Relaxed structures: C2/m NbAs2(001) on Pnnm NiSb2(101)

10 cells of NbAs2(001) on 4 of NiSb2(101), with [1-70] along [10-1]; the film is strained by +2.2% and −0.4% in the plane and −0.6% along its normal. The learned potential PET-MAD placed the film on the substrate, for up to three pairs of terminations. DFT then relaxed up to 6 Å on each side of the interface, with the rest of the substrate held and the rest of the film rigid, and the same atoms of each slab alone.

The interface (80 As, 40 Nb, 32 Ni and 64 Sb atoms), relaxed in r2SCAN+rVV10:
216
Lattice="0 12.8928 0 -12.5889 -6.4464 0 0 0 38.4" pbc="T T F"
Sb -11.649 -4.161 7.183
Sb -10.379 -0.935 7.19
Sb -4.085 -0.935 7.19
Sb -11.649 2.286 7.183
Sb -5.355 2.286 7.183
Sb -10.379 5.511 7.19
Sb -4.085 5.511 7.19
Sb -5.355 8.732 7.183
Ni -12.537 -6.365 7.975
Ni -9.495 -3.139 7.98
Ni -12.537 0.081 7.975
Ni -6.242 0.081 7.975
Ni -9.495 3.307 7.98
Ni -3.2 3.307 7.98
Ni -6.242 6.528 7.975
Ni -3.2 9.753 7.98
Sb -7.154 -2.25 8.361
Sb -8.579 0.977 8.36
Sb -2.284 0.977 8.36
Sb -7.154 4.197 8.361
Sb -0.86 4.196 8.361
Sb -8.579 7.424 8.36
Sb -2.284 7.424 8.36
Sb -0.86 10.643 8.361
Sb -10.348 -2.856 10.256
Sb -11.686 0.366 10.254
Sb -5.391 0.366 10.254
Sb -10.348 3.59 10.256
Sb -4.054 3.59 10.256
Sb -11.686 6.813 10.254
Sb -5.391 6.813 10.254
Sb -4.054 10.037 10.256
Ni -6.314 -1.934 10.844
Ni -9.424 1.292 10.844
Ni -3.13 1.292 10.844
Ni -6.314 4.512 10.844
Ni -0.02 4.512 10.844
Ni -9.424 7.738 10.844
Ni -3.13 7.738 10.844
Ni -0.02 10.959 10.844
Sb -8.555 -1.011 11.535
Sb -2.261 -1.011 11.535
Sb -7.183 2.211 11.536
Sb -0.889 2.211 11.536
Sb -8.555 5.435 11.535
Sb -2.261 5.435 11.535
Sb -7.183 8.658 11.536
Sb -0.889 8.658 11.536
Sb -11.702 -1.905 13.246
Sb -4.026 7.785 13.243
Sb -10.344 -5.124 13.262
Sb -5.436 -1.873 13.266
Sb -10.308 1.356 13.262
Sb -3.99 1.383 13.264
Sb -11.734 4.57 13.283
Sb -5.427 4.577 13.252
Ni -9.442 -0.952 13.935
Ni -3.185 -0.945 13.902
Ni -12.563 2.256 13.937
Ni -6.267 2.278 13.931
Ni -6.295 8.699 13.932
Ni -0.015 2.258 13.986
Ni -9.458 5.471 13.955
Ni -3.162 5.485 13.967
Sb -8.568 -3.258 14.522
Sb -0.856 6.397 14.511
Sb -2.249 9.643 14.493
Sb -7.168 -0.011 14.575
Sb -0.948 -0.026 14.612
Sb -8.541 3.172 14.596
Sb -7.204 6.418 14.614
Sb -2.268 3.197 14.694
Sb -5.393 8.814 16.349
Sb -4.061 -0.876 16.353
Sb -10.279 -0.816 16.438
Sb -5.289 2.323 16.363
Sb -10.45 5.521 16.363
Sb -4.122 5.576 16.401
Sb -11.738 -4.095 16.466
Sb -11.575 2.346 16.611
Ni -3.156 9.719 16.834
Ni -9.475 -3.141 16.916
Ni -12.551 0.076 16.865
Ni -0.067 0.057 16.976
Ni -9.347 3.392 16.992
Ni -6.275 0.1 17.056
Ni -6.312 6.593 17.079
Ni -3.158 3.345 17.191
Sb -7.257 -2.202 17.343
Sb -8.68 7.459 17.328
Sb -2.23 7.473 17.368
Sb -0.97 10.652 17.364
Sb -8.452 1.13 17.559
Sb -7.051 4.281 17.592
Sb -2.26 1.015 17.68
Sb -0.878 4.396 17.668
Nb -5.201 2.309 19.331
Nb -3.846 5.54 19.318
Nb -11.472 -0.949 19.444
Nb -0.183 2.258 19.393
Nb -8.885 5.465 19.428
Nb -10.151 2.321 19.512
Nb -7.588 8.767 19.486
Nb -6.4 -0.855 19.573
Nb -2.644 8.823 19.654
Nb -1.433 12.048 19.658
As -11.461 6.431 19.928
As -10.225 -3.236 19.966
As -2.729 3.225 20.018
As -6.36 6.463 20.024
As -5.154 9.723 20.032
As -8.982 -0.063 20.106
As -3.966 0.034 20.054
As -7.677 3.15 20.145
As -1.388 6.425 20.135
As -0.11 9.64 20.064
As -5.079 4.131 21.382
As -0.054 4.112 21.442
As -8.832 7.339 21.435
As -7.601 -2.321 21.509
As -11.394 0.879 21.456
As -6.327 0.955 21.514
As -10.085 4.122 21.486
As -3.833 7.317 21.488
As -1.265 0.969 21.556
As -2.535 10.604 21.629
Nb -11.364 -4.634 22.044
Nb -10.161 -1.461 22.095
Nb -5.079 -1.411 22.138
Nb -8.885 1.784 22.116
Nb -3.841 1.838 22.075
Nb -7.588 5.046 22.067
Nb -2.607 5.025 22.077
Nb -6.343 8.25 22.091
Nb -1.309 8.253 22.127
Nb -0.009 11.515 22.083
As -9.985 -3.345 23.965
As -8.729 -0.132 23.967
As -3.673 -0.073 23.966
As -12.479 3.133 23.971
As -7.457 3.132 23.963
As -2.428 3.135 23.962
As -6.199 6.347 23.965
As -1.17 6.326 23.971
As -11.217 6.374 23.959
As -4.938 9.561 23.97
As -11.466 -0.924 24.36
As -6.43 -0.924 24.36
As -10.207 2.299 24.36
As -5.171 2.299 24.36
As -0.136 2.299 24.36
As -8.948 5.523 24.36
As -3.912 5.523 24.36
As -7.689 8.746 24.36
As -2.654 8.746 24.36
As -1.395 11.969 24.36
Nb -12.565 -6.039 26.217
Nb -11.306 -2.815 26.217
Nb -6.27 -2.815 26.217
Nb -10.047 0.408 26.217
Nb -5.011 0.408 26.217
Nb -8.788 3.631 26.217
Nb -3.752 3.631 26.217
Nb -7.529 6.854 26.217
Nb -2.493 6.854 26.217
Nb -1.234 10.077 26.217
As -10.045 -5.142 26.762
As -8.786 -1.918 26.762
As -3.751 -1.918 26.762
As -12.563 1.305 26.762
As -7.527 1.305 26.762
As -2.492 1.305 26.762
As -11.304 4.528 26.762
As -6.269 4.528 26.762
As -1.233 4.528 26.762
As -5.01 7.751 26.762
As -12.37 -4.263 28.327
As -11.111 -1.04 28.327
As -6.076 -1.04 28.327
As -9.852 2.184 28.327
As -4.817 2.184 28.327
As -8.594 5.407 28.327
As -3.558 5.407 28.327
As -7.335 8.63 28.327
As -2.299 8.63 28.327
As -1.04 11.853 28.327
Nb -9.857 -3.362 28.823
Nb -8.598 -0.139 28.823
Nb -3.563 -0.139 28.823
Nb -12.375 3.084 28.823
Nb -7.339 3.084 28.823
Nb -2.304 3.084 28.823
Nb -11.116 6.308 28.823
Nb -6.08 6.308 28.823
Nb -1.045 6.307 28.823
Nb -4.822 9.531 28.823
As -8.496 -2.036 30.846
As -12.273 1.187 30.846
As -7.238 1.187 30.846
As -2.202 1.187 30.846
As -11.014 4.41 30.846
As -5.979 4.41 30.846
As -0.943 4.41 30.846
As -9.755 7.633 30.846
As -4.72 7.633 30.846
As -3.461 10.857 30.846
As -10.701 -3.039 31.3
As -9.442 0.184 31.3
As -4.407 0.184 31.3
As -8.184 3.407 31.3
As -3.148 3.407 31.3
As -11.96 6.63 31.3
As -6.925 6.63 31.3
As -1.889 6.63 31.3
As -5.666 9.854 31.3
As -0.63 9.854 31.3

The strained slab of C2/m NbAs2(001) alone (80 As and 40 Nb atoms), relaxed in r2SCAN+rVV10:
120
Lattice="0 12.8928 0 -12.5889 -6.4464 0 0 0 25.6" pbc="T T F"
As -12.322 -6.103 7.009
As -11.063 -2.879 7.009
As -6.027 -2.879 7.009
As -9.804 0.344 7.009
As -4.768 0.344 7.009
As -8.545 3.568 7.009
As -3.51 3.567 7.009
As -7.286 6.791 7.009
As -2.251 6.79 7.009
As -0.992 10.013 7.009
Nb -8.636 -3.738 7.361
Nb -12.413 -0.515 7.361
Nb -7.377 -0.515 7.361
Nb -2.341 -0.515 7.361
Nb -11.154 2.708 7.361
Nb -6.119 2.708 7.361
Nb -1.083 2.708 7.361
Nb -9.895 5.932 7.361
Nb -4.859 5.932 7.361
Nb -3.6 9.155 7.361
As -7.65 -2.264 9.191
As -11.426 0.96 9.191
As -6.391 0.96 9.191
As -1.355 0.96 9.191
As -10.167 4.183 9.191
As -5.132 4.183 9.191
As -0.096 4.183 9.191
As -8.909 7.406 9.191
As -3.873 7.406 9.191
As -2.614 10.629 9.191
Nb -11.357 -4.614 9.351
Nb -10.098 -1.391 9.351
Nb -5.063 -1.39 9.351
Nb -8.839 1.833 9.351
Nb -3.804 1.833 9.351
Nb -7.58 5.056 9.351
Nb -2.545 5.056 9.351
Nb -6.321 8.279 9.351
Nb -1.286 8.279 9.351
Nb -0.027 11.502 9.351
As -10.014 -3.274 11.254
As -8.755 -0.05 11.254
As -3.72 -0.05 11.254
As -12.532 3.173 11.254
As -7.497 3.173 11.254
As -2.461 3.173 11.254
As -11.273 6.396 11.254
As -6.238 6.396 11.254
As -1.202 6.396 11.254
As -4.979 9.619 11.254
As -11.48 -0.891 11.672
As -6.445 -0.891 11.672
As -10.222 2.332 11.672
As -5.186 2.332 11.672
As -0.15 2.332 11.672
As -8.963 5.556 11.672
As -3.927 5.556 11.672
As -7.704 8.779 11.672
As -2.668 8.779 11.672
As -1.409 12.002 11.672
Nb -12.579 -6.006 13.529
Nb -11.32 -2.782 13.529
Nb -6.285 -2.782 13.529
Nb -10.061 0.441 13.529
Nb -5.026 0.441 13.529
Nb -8.803 3.664 13.529
Nb -3.767 3.664 13.529
Nb -7.544 6.887 13.529
Nb -2.508 6.887 13.529
Nb -1.249 10.11 13.529
As -10.06 -5.109 14.075
As -8.801 -1.885 14.075
As -3.765 -1.885 14.075
As -12.578 1.338 14.075
As -7.542 1.338 14.075
As -2.506 1.338 14.075
As -11.319 4.561 14.075
As -6.283 4.561 14.075
As -1.248 4.561 14.075
As -5.024 7.784 14.075
As -12.385 -4.23 15.64
As -11.126 -1.007 15.64
As -6.09 -1.007 15.64
As -9.867 2.216 15.64
As -4.831 2.216 15.64
As -8.608 5.44 15.64
As -3.572 5.44 15.64
As -7.349 8.663 15.64
As -2.314 8.663 15.64
As -1.055 11.886 15.64
Nb -9.872 -3.329 16.135
Nb -8.613 -0.106 16.135
Nb -3.577 -0.106 16.135
Nb -12.389 3.117 16.135
Nb -7.354 3.117 16.135
Nb -2.318 3.117 16.135
Nb -11.13 6.341 16.135
Nb -6.095 6.341 16.135
Nb -1.059 6.34 16.135
Nb -4.836 9.564 16.135
As -8.511 -2.003 18.158
As -12.288 1.22 18.158
As -7.252 1.22 18.158
As -2.217 1.22 18.158
As -11.029 4.443 18.158
As -5.993 4.443 18.158
As -0.958 4.443 18.158
As -9.77 7.666 18.158
As -4.734 7.666 18.158
As -3.475 10.889 18.158
As -10.716 -3.006 18.613
As -9.457 0.217 18.613
As -4.421 0.217 18.613
As -8.198 3.44 18.613
As -3.163 3.44 18.613
As -11.975 6.663 18.613
As -6.939 6.663 18.613
As -1.904 6.663 18.613
As -5.68 9.886 18.613
As -0.645 9.886 18.613

The interface (80 As, 40 Nb, 32 Ni and 64 Sb atoms), relaxed in r2SCAN+rVV10:
216
Lattice="0 12.8928 0 -12.5889 -6.4464 0 0 0 38.4" pbc="T T F"
Sb -11.649 -4.161 6.97
Sb -10.379 -0.935 6.977
Sb -4.085 -0.935 6.977
Sb -11.649 2.286 6.97
Sb -5.355 2.286 6.97
Sb -10.379 5.511 6.977
Sb -4.085 5.511 6.977
Sb -5.355 8.732 6.97
Ni -12.537 -6.365 7.762
Ni -9.495 -3.139 7.767
Ni -12.537 0.081 7.762
Ni -6.242 0.081 7.762
Ni -9.495 3.307 7.767
Ni -3.2 3.307 7.767
Ni -6.242 6.528 7.762
Ni -3.2 9.753 7.767
Sb -7.154 -2.25 8.148
Sb -8.579 0.977 8.148
Sb -2.284 0.977 8.148
Sb -7.154 4.197 8.148
Sb -0.86 4.196 8.148
Sb -8.579 7.424 8.148
Sb -2.284 7.424 8.148
Sb -0.86 10.643 8.148
Sb -10.348 -2.856 10.043
Sb -11.686 0.366 10.041
Sb -5.391 0.366 10.041
Sb -10.348 3.59 10.043
Sb -4.054 3.59 10.043
Sb -11.686 6.813 10.041
Sb -5.391 6.813 10.041
Sb -4.054 10.037 10.043
Ni -6.314 -1.934 10.632
Ni -9.424 1.292 10.631
Ni -3.13 1.292 10.631
Ni -6.314 4.512 10.632
Ni -0.02 4.512 10.632
Ni -9.424 7.738 10.631
Ni -3.13 7.738 10.631
Ni -0.02 10.959 10.632
Sb -8.555 -1.011 11.322
Sb -2.261 -1.011 11.322
Sb -7.183 2.211 11.323
Sb -0.889 2.211 11.323
Sb -8.555 5.435 11.322
Sb -2.261 5.435 11.322
Sb -7.183 8.658 11.323
Sb -0.889 8.658 11.323
Sb -5.439 -1.874 13.045
Sb -4.078 1.324 13.024
Sb -11.655 4.568 13.039
Sb -10.276 -5.076 13.084
Sb -11.716 -1.858 13.082
Sb -10.309 1.379 13.065
Sb -5.415 4.598 13.058
Sb -4.002 7.831 13.056
Ni -12.575 -4.181 13.706
Ni -3.142 -0.982 13.674
Ni -9.447 -0.949 13.734
Ni -12.582 2.281 13.714
Ni -6.342 2.274 13.672
Ni -3.131 5.517 13.731
Ni -9.398 5.485 13.757
Ni -6.284 8.69 13.753
Sb -0.871 -0.047 14.303
Sb -2.312 3.165 14.317
Sb -7.218 -0.05 14.396
Sb -0.866 6.433 14.435
Sb -2.228 9.64 14.446
Sb -8.518 -3.251 14.451
Sb -8.582 3.158 14.509
Sb -7.135 6.373 14.531
Sb -3.985 -1.004 16.085
Sb -5.587 2.223 16.071
Sb -5.268 8.621 16.136
Sb -11.602 -4.148 16.178
Sb -10.223 -0.931 16.237
Sb -11.819 2.342 16.17
Sb -10.236 5.524 16.184
Sb -3.963 5.513 16.169
Ni -6.227 -0.136 16.665
Ni -3.323 3.118 16.742
Ni -12.526 6.405 16.668
Ni -9.26 -3.206 16.892
Ni -0.009 6.432 16.851
Ni -3.034 9.643 16.86
Ni -9.487 3.198 16.962
Ni -6.157 6.356 17.001
Sb -2.187 0.922 17.109
Sb -1.09 4.191 17.101
Sb -6.909 -2.368 17.575
Sb -8.356 7.424 17.588
Sb -7.176 4.096 17.773
Sb -2.252 7.398 17.787
Sb -0.781 10.74 17.86
Sb -9.075 0.996 18.12
As -4.746 3.091 18.799
As -6.662 0.155 18.864
As -11.829 -0.078 18.995
As -10.792 3.357 18.973
As -0.034 2.995 19.065
As -4.881 6.491 19.132
As -3.654 9.899 19.147
As -9.123 -2.945 19.316
As -10.206 6.609 19.381
As -2.682 0.324 19.571
Nb -6.822 -1.951 20.571
Nb -3.076 7.747 20.609
Nb -10.499 1.331 20.668
Nb -5.267 1.298 20.696
Nb -9.246 4.547 20.708
Nb -8.188 7.744 20.675
Nb -1.779 10.986 20.689
Nb -11.624 -1.926 20.78
Nb -0.463 1.304 20.831
Nb -4.184 4.562 20.776
As -5.599 8.647 21.206
As -0.487 8.655 21.244
As -7.925 2.23 21.28
As -11.825 5.421 21.346
As -6.758 5.469 21.278
As -1.691 5.464 21.28
As -4.259 -1.074 21.391
As -9.197 -0.961 21.384
As -2.868 2.286 21.432
As -10.517 -4.238 21.483
As -7.915 -3.314 22.725
As -6.632 -0.121 22.699
As -10.406 3.14 22.732
As -5.377 3.131 22.736
As -2.888 9.546 22.724
As -1.63 -0.14 22.827
As -11.649 -0.047 22.766
As -0.335 3.156 22.814
As -9.17 6.343 22.778
As -4.111 6.393 22.779
Nb -6.665 7.255 23.345
Nb -1.613 7.266 23.339
Nb -11.701 -5.644 23.412
Nb -10.412 -2.376 23.421
Nb -5.424 -2.436 23.361
Nb -9.142 0.846 23.374
Nb -4.133 0.811 23.391
Nb -7.903 4.031 23.367
Nb -2.855 4.084 23.414
Nb -0.374 10.451 23.37
As -10.274 -4.305 25.232
As -9.015 -1.082 25.232
As -3.979 -1.082 25.232
As -7.756 2.141 25.232
As -2.72 2.141 25.232
As -11.533 5.364 25.232
As -6.497 5.364 25.232
As -1.462 5.364 25.232
As -5.238 8.588 25.232
As -0.203 8.587 25.232
As -11.802 -1.924 25.627
As -6.767 -1.924 25.627
As -10.543 1.299 25.627
As -5.508 1.299 25.627
As -0.472 1.299 25.627
As -9.284 4.522 25.627
As -4.249 4.522 25.627
As -8.026 7.745 25.627
As -2.99 7.745 25.627
As -1.731 10.968 25.627
Nb -11.641 -3.828 27.475
Nb -10.382 -0.605 27.475
Nb -5.346 -0.605 27.475
Nb -9.123 2.619 27.475
Nb -4.087 2.618 27.475
Nb -7.864 5.842 27.475
Nb -2.828 5.842 27.475
Nb -6.605 9.065 27.475
Nb -1.569 9.065 27.475
Nb -0.311 12.288 27.475
As -9.132 -2.923 28.058
As -7.873 0.3 28.058
As -2.838 0.3 28.058
As -11.65 3.523 28.058
As -6.614 3.524 28.058
As -1.579 3.524 28.058
As -10.391 6.747 28.058
As -5.356 6.747 28.058
As -0.32 6.747 28.058
As -4.097 9.97 28.058
As -11.475 -2.034 29.607
As -6.439 -2.034 29.607
As -10.216 1.189 29.607
As -5.181 1.189 29.607
As -0.145 1.189 29.607
As -8.957 4.412 29.607
As -3.922 4.412 29.607
As -7.698 7.636 29.607
As -2.663 7.636 29.607
As -1.404 10.859 29.607
Nb -10.218 -4.372 30.147
Nb -8.959 -1.149 30.147
Nb -3.924 -1.149 30.147
Nb -7.7 2.074 30.147
Nb -2.665 2.074 30.147
Nb -11.477 5.297 30.147
Nb -6.441 5.297 30.147
Nb -1.406 5.297 30.147
Nb -5.182 8.52 30.147
Nb -0.147 8.52 30.147
As -8.185 -3.328 31.509
As -11.962 -0.105 31.509
As -6.926 -0.105 31.509
As -1.891 -0.105 31.509
As -10.703 3.118 31.509
As -5.667 3.118 31.509
As -0.632 3.118 31.509
As -9.444 6.341 31.509
As -4.408 6.341 31.509
As -3.149 9.565 31.509

The strained slab of C2/m NbAs2(001) alone (80 As and 40 Nb atoms), relaxed in r2SCAN+rVV10:
120
Lattice="0 12.8928 0 -12.5889 -6.4464 0 0 0 25.6" pbc="T T F"
As -11.809 0.009 6.564
As -0.545 3.148 6.575
As -5.496 3.155 6.553
As -9.378 6.464 6.609
As -3.084 9.754 6.645
As -2.755 5.901 6.742
As -5.29 -0.784 6.77
As -8.98 2.621 6.761
As -0.148 12.27 6.753
As -8.744 -2.9 6.983
Nb -11.676 -1.964 8.204
Nb -5.3 1.366 8.235
Nb -10.492 1.176 8.261
Nb -0.355 1.408 8.288
Nb -4.215 4.432 8.257
Nb -9.086 4.646 8.286
Nb -8.024 7.756 8.32
Nb -2.916 7.875 8.313
Nb -1.617 10.864 8.32
Nb -6.798 -1.986 8.411
As -9.234 -1.071 8.91
As -7.785 2.152 8.945
As -1.527 5.381 8.93
As -6.635 5.456 8.944
As -5.476 8.636 8.862
As -0.349 8.614 8.947
As -10.455 -4.248 8.97
As -4.039 -1.077 8.959
As -2.864 2.197 8.952
As -11.565 5.399 8.965
As -1.536 -0.115 10.338
As -10.333 3.094 10.337
As -4.054 6.336 10.334
As -11.614 -0.161 10.384
As -6.558 -0.12 10.358
As -5.31 3.097 10.386
As -0.259 3.144 10.397
As -9.07 6.377 10.413
As -7.84 -3.401 10.479
As -2.771 9.551 10.451
Nb -5.324 -2.456 10.946
Nb -7.837 4.035 10.943
Nb -2.817 4.016 10.938
Nb -1.539 7.239 10.941
Nb -11.629 -5.648 10.974
Nb -10.366 -2.445 10.981
Nb -9.097 0.79 10.959
Nb -4.079 0.802 10.957
Nb -6.573 7.229 10.984
Nb -0.286 10.442 10.96
As -10.199 -4.338 12.818
As -8.94 -1.114 12.818
As -3.905 -1.114 12.818
As -7.681 2.109 12.818
As -2.646 2.109 12.818
As -11.458 5.332 12.818
As -6.422 5.332 12.818
As -1.387 5.332 12.818
As -5.164 8.555 12.818
As -0.128 8.555 12.818
As -11.728 -1.957 13.213
As -6.692 -1.957 13.213
As -10.469 1.267 13.213
As -5.433 1.266 13.213
As -0.398 1.266 13.213
As -9.21 4.49 13.213
As -4.174 4.49 13.213
As -7.951 7.713 13.213
As -2.916 7.713 13.213
As -1.657 10.936 13.213
Nb -11.566 -3.86 15.061
Nb -10.307 -0.637 15.061
Nb -5.271 -0.637 15.061
Nb -9.048 2.586 15.061
Nb -4.013 2.586 15.061
Nb -7.789 5.809 15.061
Nb -2.754 5.809 15.061
Nb -6.53 9.033 15.061
Nb -1.495 9.033 15.061
Nb -0.236 12.256 15.061
As -9.058 -2.955 15.644
As -7.799 0.268 15.644
As -2.763 0.268 15.644
As -11.575 3.491 15.644
As -6.54 3.491 15.644
As -1.504 3.491 15.644
As -10.317 6.715 15.644
As -5.281 6.715 15.644
As -0.245 6.714 15.644
As -4.022 9.938 15.644
As -11.4 -2.066 17.193
As -6.365 -2.066 17.193
As -10.142 1.157 17.193
As -5.106 1.157 17.193
As -0.07 1.157 17.193
As -8.883 4.38 17.193
As -3.847 4.38 17.193
As -7.624 7.604 17.193
As -2.588 7.603 17.193
As -1.329 10.827 17.193
Nb -10.143 -4.405 17.733
Nb -8.884 -1.181 17.733
Nb -3.849 -1.181 17.733
Nb -7.626 2.042 17.733
Nb -2.59 2.042 17.733
Nb -11.402 5.265 17.733
Nb -6.367 5.265 17.733
Nb -1.331 5.265 17.733
Nb -5.108 8.488 17.733
Nb -0.072 8.488 17.733
As -8.11 -3.361 19.096
As -11.887 -0.137 19.096
As -6.851 -0.137 19.096
As -1.816 -0.137 19.096
As -10.628 3.086 19.096
As -5.593 3.086 19.096
As -0.557 3.086 19.096
As -9.369 6.309 19.096
As -4.334 6.309 19.096
As -3.075 9.532 19.096

The interface (80 As, 40 Nb, 32 Ni and 64 Sb atoms), relaxed in r2SCAN+rVV10:
216
Lattice="0 12.8928 0 -12.5889 -6.4464 0 0 0 38.4" pbc="T T F"
Sb -11.649 -4.161 7.246
Sb -11.649 2.286 7.246
Sb -5.355 2.286 7.246
Sb -5.355 8.732 7.246
Sb -10.379 -0.935 7.254
Sb -4.085 -0.935 7.254
Sb -10.379 5.511 7.254
Sb -4.085 5.511 7.254
Ni -12.537 -6.365 8.039
Ni -9.495 -3.139 8.043
Ni -12.537 0.081 8.039
Ni -6.242 0.081 8.039
Ni -9.495 3.307 8.043
Ni -3.2 3.307 8.043
Ni -6.242 6.528 8.039
Ni -3.2 9.753 8.043
Sb -7.154 -2.25 8.425
Sb -8.579 0.977 8.424
Sb -2.284 0.977 8.424
Sb -7.154 4.197 8.425
Sb -0.86 4.196 8.425
Sb -8.579 7.424 8.424
Sb -2.284 7.424 8.424
Sb -0.86 10.643 8.425
Sb -10.348 -2.856 10.32
Sb -11.686 0.366 10.318
Sb -5.391 0.366 10.318
Sb -10.348 3.59 10.32
Sb -4.054 3.59 10.32
Sb -11.686 6.813 10.318
Sb -5.391 6.813 10.318
Sb -4.054 10.037 10.32
Ni -6.314 -1.934 10.908
Ni -9.424 1.292 10.908
Ni -3.13 1.292 10.908
Ni -6.314 4.512 10.908
Ni -0.02 4.512 10.908
Ni -9.424 7.738 10.908
Ni -3.13 7.738 10.908
Ni -0.02 10.959 10.908
Sb -8.555 -1.011 11.599
Sb -2.261 -1.011 11.599
Sb -7.183 2.211 11.6
Sb -0.889 2.211 11.6
Sb -8.555 5.435 11.599
Sb -2.261 5.435 11.599
Sb -7.183 8.658 11.6
Sb -0.889 8.658 11.6
Sb -10.328 -5.107 13.311
Sb -11.707 -1.885 13.294
Sb -5.397 -1.884 13.323
Sb -4.019 1.348 13.339
Sb -10.32 1.369 13.322
Sb -11.733 4.588 13.337
Sb -5.444 4.583 13.347
Sb -4.027 7.787 13.338
Ni -9.44 -0.953 13.95
Ni -3.142 -0.967 14.026
Ni -6.304 2.266 14
Ni -0.008 2.265 13.98
Ni -9.457 5.488 14.015
Ni -3.194 5.475 14.04
Ni -6.275 8.698 14.014
Ni -0.018 8.71 13.991
Sb -8.536 -3.259 14.585
Sb -7.164 -0.05 14.646
Sb -0.918 6.38 14.579
Sb -0.896 -0.02 14.73
Sb -8.573 3.186 14.714
Sb -2.27 3.185 14.719
Sb -7.195 6.414 14.737
Sb -2.275 9.62 14.698
Sb -10.334 -0.958 16.334
Sb -11.708 -4.169 16.355
Sb -11.723 2.228 16.392
Sb -5.371 2.346 16.375
Sb -10.376 5.453 16.417
Sb -3.996 -0.982 16.454
Sb -4.101 5.5 16.54
Sb -5.431 8.723 16.477
Ni -9.474 -3.22 16.923
Ni -12.553 -0.078 16.884
Ni -6.258 0.039 17.066
Ni -9.544 3.177 17.156
Ni -3.091 3.233 17.175
Ni -12.563 6.455 17.175
Ni -3.099 9.598 17.188
Ni -6.43 6.463 17.254
Sb -8.588 0.936 17.525
Sb -7.296 -2.258 17.625
Sb -2.137 7.298 17.578
Sb -8.74 7.42 17.598
Sb -0.823 10.616 17.624
Sb -0.832 4.134 17.733
Sb -2.242 0.935 17.795
Sb -7.231 4.132 17.763
As -5.15 0.726 19.077
As -11.971 -6.114 19.543
As -10.386 3.224 19.576
As -6.46 6.874 19.627
As -3.292 9.475 19.563
As -8.902 -0.409 19.777
As -5.335 3.133 19.812
As -7.333 -3.654 19.925
As -0.038 2.757 19.919
As -1.335 6.234 19.884
As -11.643 0.722 19.995
As -10.456 -2.592 20.062
As -3.034 3.845 20.148
As -9.521 7.113 20.199
As -5.353 -2.337 20.31
As -8.169 3.932 20.312
As -4.199 7.262 20.315
As -0.603 10.318 20.266
As -2.298 0.493 20.532
As -6.973 0.658 20.598
Nb -11.61 2.618 21.919
Nb -7.853 5.926 21.935
Nb -0.33 12.332 21.931
Nb -9.085 -3.808 21.956
Nb -10.382 -0.606 21.953
Nb -1.619 2.603 22.013
Nb -2.847 5.835 22.001
Nb -5.315 -0.539 22.119
Nb -6.657 2.689 22.092
Nb -4.067 9.116 22.146
As -9.15 1.741 22.642
As -0.316 4.941 22.603
As -10.382 4.968 22.608
As -5.367 4.999 22.612
As -1.564 8.173 22.627
As -11.629 -4.72 22.651
As -7.837 -1.487 22.683
As -4.119 1.773 22.66
As -6.572 8.201 22.693
As -2.801 11.425 22.666
As -10.283 -2.4 24.036
As -11.55 0.83 24.024
As -9.038 7.276 24.029
As -0.2 10.496 24.023
As -5.257 -2.379 24.133
As -6.521 0.846 24.139
As -1.47 0.82 24.078
As -7.798 4.104 24.073
As -2.732 4.055 24.077
As -3.982 7.254 24.111
Nb -7.783 -3.296 24.679
Nb -9.042 -0.072 24.679
Nb -4.006 -0.072 24.679
Nb -10.3 3.151 24.679
Nb -5.265 3.151 24.679
Nb -0.229 3.151 24.679
Nb -11.559 6.374 24.679
Nb -6.524 6.374 24.679
Nb -1.488 6.374 24.679
Nb -2.747 9.597 24.679
As -11.399 -4.627 26.537
As -7.623 -1.404 26.537
As -8.882 1.819 26.537
As -3.846 1.819 26.537
As -10.141 5.042 26.537
As -5.105 5.042 26.537
As -0.07 5.042 26.537
As -6.364 8.266 26.537
As -1.328 8.266 26.537
As -2.587 11.489 26.537
As -9.098 -3.793 26.948
As -10.357 -0.57 26.948
As -5.321 -0.57 26.948
As -11.615 2.653 26.948
As -6.58 2.653 26.948
As -1.544 2.653 26.948
As -7.839 5.876 26.948
As -2.803 5.876 26.948
As -4.062 9.099 26.948
As -0.285 12.323 26.948
Nb -8.997 -1.908 28.861
Nb -3.962 -1.908 28.861
Nb -10.256 1.315 28.861
Nb -5.221 1.315 28.861
Nb -0.185 1.315 28.861
Nb -11.515 4.538 28.861
Nb -6.479 4.538 28.861
Nb -1.444 4.538 28.861
Nb -7.738 7.761 28.861
Nb -2.703 7.761 28.861
As -11.45 -2.782 29.021
As -6.414 -2.782 29.021
As -7.673 0.441 29.021
As -2.637 0.441 29.021
As -8.932 3.664 29.021
As -3.896 3.664 29.021
As -10.191 6.887 29.021
As -5.155 6.887 29.021
As -0.119 6.887 29.021
As -1.378 10.11 29.021
Nb -10.608 -4.309 30.893
Nb -11.867 -1.085 30.893
Nb -6.831 -1.085 30.893
Nb -8.09 2.138 30.893
Nb -3.055 2.138 30.893
Nb -9.349 5.361 30.893
Nb -4.313 5.361 30.893
Nb -5.572 8.584 30.893
Nb -0.537 8.584 30.893
Nb -1.796 11.807 30.893
As -8.17 -3.442 31.215
As -9.429 -0.219 31.215
As -4.394 -0.219 31.215
As -10.688 3.005 31.215
As -5.653 3.005 31.215
As -0.617 3.005 31.215
As -11.947 6.228 31.215
As -6.912 6.228 31.215
As -1.876 6.228 31.215
As -3.135 9.451 31.215
